Relaxed surfaces of Ta2BeSiO8 (I-4m2)

Miller indices refer to the conventional cell with roughly a = 6.4 Å, c = 5.8 Å. A slab's termination, or an adsorbate's site, needn't be the most stable one. Unless it was free, the lattice is the bulk crystal's, which may come from another functional.

A (100) slab (4 Be, 32 O, 4 Si and 8 Ta atoms), relaxed in r2SCAN:
48
Lattice="5.8669 0 0 0 6.3365 0 0 0 26.7664" pbc="T T F"
O 4.362 0 7.458
O 3.068 3.168 7.475
Be 2.954 0 8.448
O 1.745 1.172 8.445
O 1.745 5.164 8.445
O 5.483 2.044 8.54
Si 4.297 3.168 8.492
O 5.483 4.292 8.54
Ta 5.79 0 8.604
Ta 1.448 3.168 8.743
O 4.006 0 9.807
O 3.348 3.168 9.827
O 0.366 0 10.615
O 1.17 3.168 10.638
Si 1.48 0 11.77
Ta 4.411 0 11.779
O 2.566 1.182 11.785
O 4.769 1.987 11.814
Be 0.016 3.168 11.845
Ta 2.996 3.168 11.815
O 4.769 4.349 11.814
O 2.566 5.155 11.785
O 0.412 0 12.964
O 1.149 3.168 12.993
O 4.083 0 13.774
O 3.346 3.168 13.803
Be 2.95 0 14.922
Ta 0.062 0 14.951
O 1.835 1.181 14.952
O 5.499 1.986 14.982
Ta 1.477 3.168 14.987
Si 4.414 3.168 14.997
O 5.499 4.35 14.982
O 1.835 5.156 14.952
O 4.103 0 16.128
O 3.3 3.168 16.152
O 0.415 0 16.94
O 1.073 3.168 16.959
Ta 4.382 0 18.023
O 2.55 1.124 18.227
Ta 2.857 3.168 18.163
O 2.55 5.212 18.227
Si 1.363 0 18.274
O 4.678 1.996 18.322
Be 0.021 3.168 18.319
O 4.678 4.34 18.322
O 0.135 0 19.292
O 1.428 3.168 19.309

A (310) slab (6 Be, 48 O, 6 Si and 12 Ta atoms), relaxed in r2SCAN with the first 28 atoms held:
72
Lattice="5.8669 0 0 -2.9334 10.0189 0 0 0 28.1572" pbc="T T F"
O 3.314 5.381 11.686
O 1.808 0.884 11.945
O 5.486 0.114 12.202
O 1.126 5.638 12.455
Ta -1.467 9.017 12.574
Si 1.467 9.017 12.574
O 4.059 2.377 12.692
O 2.553 7.901 12.946
O -1.126 7.132 13.202
O 0.381 2.634 13.461
Be 0 6.011 13.576
Ta 2.933 6.011 13.576
O 0.381 9.389 13.69
O -1.126 4.891 13.949
O 2.553 4.122 14.205
O -1.808 9.645 14.459
Si 1.467 3.006 14.577
Ta 4.4 3.006 14.577
O 1.126 6.385 14.696
O 2.553 1.89 14.95
O 4.741 1.12 15.206
O 3.314 6.641 15.465
Be 0 0 15.579
Ta 2.933 0 15.579
O 0.381 3.378 15.694
O 1.808 8.899 15.953
O -0.381 8.129 16.209
O 4.059 3.634 16.463
O 0.099 0.924 7.429
O 2.832 1.896 7.911
Si 1.456 1.082 8.365
O -1.598 7.555 8.468
Ta 4.385 0.875 8.703
O -0.494 9.863 8.849
O 1.715 9.037 8.988
Be 2.924 7.879 9.437
O 3.015 4.59 9.474
O 0.458 1.467 9.639
Ta -0.196 7.97 9.569
O 1.693 6.835 9.782
O -0.43 5.991 10.132
O 4.086 1.557 10.448
Si 4.249 4.909 10.443
O -0.427 3.814 10.749
Ta 1.411 5.045 10.686
O -1.896 8.342 10.676
O 1.767 3.128 11.246
O 0.357 8.657 11.443
Ta 0.039 1.997 11.595
Be 2.918 2.008 11.624
Ta 1.493 7.017 16.621
O 1.187 0.409 16.657
Si -1.51 7.052 16.655
O -0.395 5.886 16.835
O 1.846 5.209 17.291
O 3.361 0.615 17.532
Ta -0.078 4.065 17.565
Be 2.96 4.102 17.73
O 3.243 7.444 17.71
O 1.634 3.108 18.085
O 0.809 7.471 18.432
Ta 1.527 1.111 18.474
O -0.345 1.876 18.45
O 4.385 4.341 18.697
Si 4.193 1.089 18.889
O 2.979 1.8 19.626
O -1.584 9.665 19.563
O 1.685 9.87 19.802
Ta 1.344 8.073 20.097
Be -1.581 8.392 20.537
O 2.968 7.634 20.843
O -0.189 7.964 21.094

A (112) slab (5 Be, 40 O, 5 Si and 10 Ta atoms), relaxed in r2SCAN:
60
Lattice="5.3554 0 0 0 8.9612 0 0 0 26.897" pbc="T T F"
O 3.219 5.283 7.42
O 0.551 6.035 7.494
O 0.566 3.209 7.925
O 3.375 7.943 8.107
Ta 4.762 4.742 8.31
Ta 2.12 6.633 8.527
Be 4.617 8.609 8.754
O 3.209 3.224 9.138
O 0.718 8.076 9.062
Si 1.506 3.138 9.268
O 1.407 4.981 9.599
O 4.023 5.848 9.737
O 4.566 0.773 9.851
O 1.808 1.58 9.913
O 0.031 3.38 10.422
O 2.377 7.424 10.556
Ta 3.723 2.196 10.879
Ta 1.088 0.016 10.952
Si 3.727 6.712 11.044
Be 1.061 4.471 11.132
O 4.975 7.618 11.483
O 2.378 3.623 11.57
O 2.754 0.797 11.971
O 0.066 1.318 12.081
O 0.932 5.332 12.389
O 3.628 5.882 12.399
O 4.1 3.046 12.961
O 1.382 8.124 12.951
Si 0.001 2.167 13.449
Ta 2.679 4.427 13.449
Ta 0.001 6.772 13.449
Be 2.679 8.946 13.449
O 1.257 3.046 13.936
O 3.975 8.124 13.947
O 4.425 5.332 14.508
O 1.729 5.882 14.498
O 5.291 1.318 14.816
O 2.604 0.797 14.926
O 2.979 3.623 15.327
O 0.382 7.618 15.414
Be 4.296 4.471 15.765
Ta 4.269 0.016 15.945
Si 1.63 6.712 15.854
Ta 1.634 2.196 16.018
O 2.981 7.424 16.341
O 5.326 3.38 16.475
O 0.791 0.773 17.046
O 3.549 1.58 16.984
O 1.334 5.848 17.16
O 3.95 4.981 17.298
Si 3.851 3.138 17.629
O 2.148 3.224 17.759
O 4.639 8.076 17.835
Be 0.74 8.609 18.143
Ta 3.237 6.633 18.37
Ta 0.596 4.742 18.587
O 1.983 7.943 18.79
O 4.791 3.209 18.972
O 4.807 6.035 19.403
O 2.138 5.283 19.477
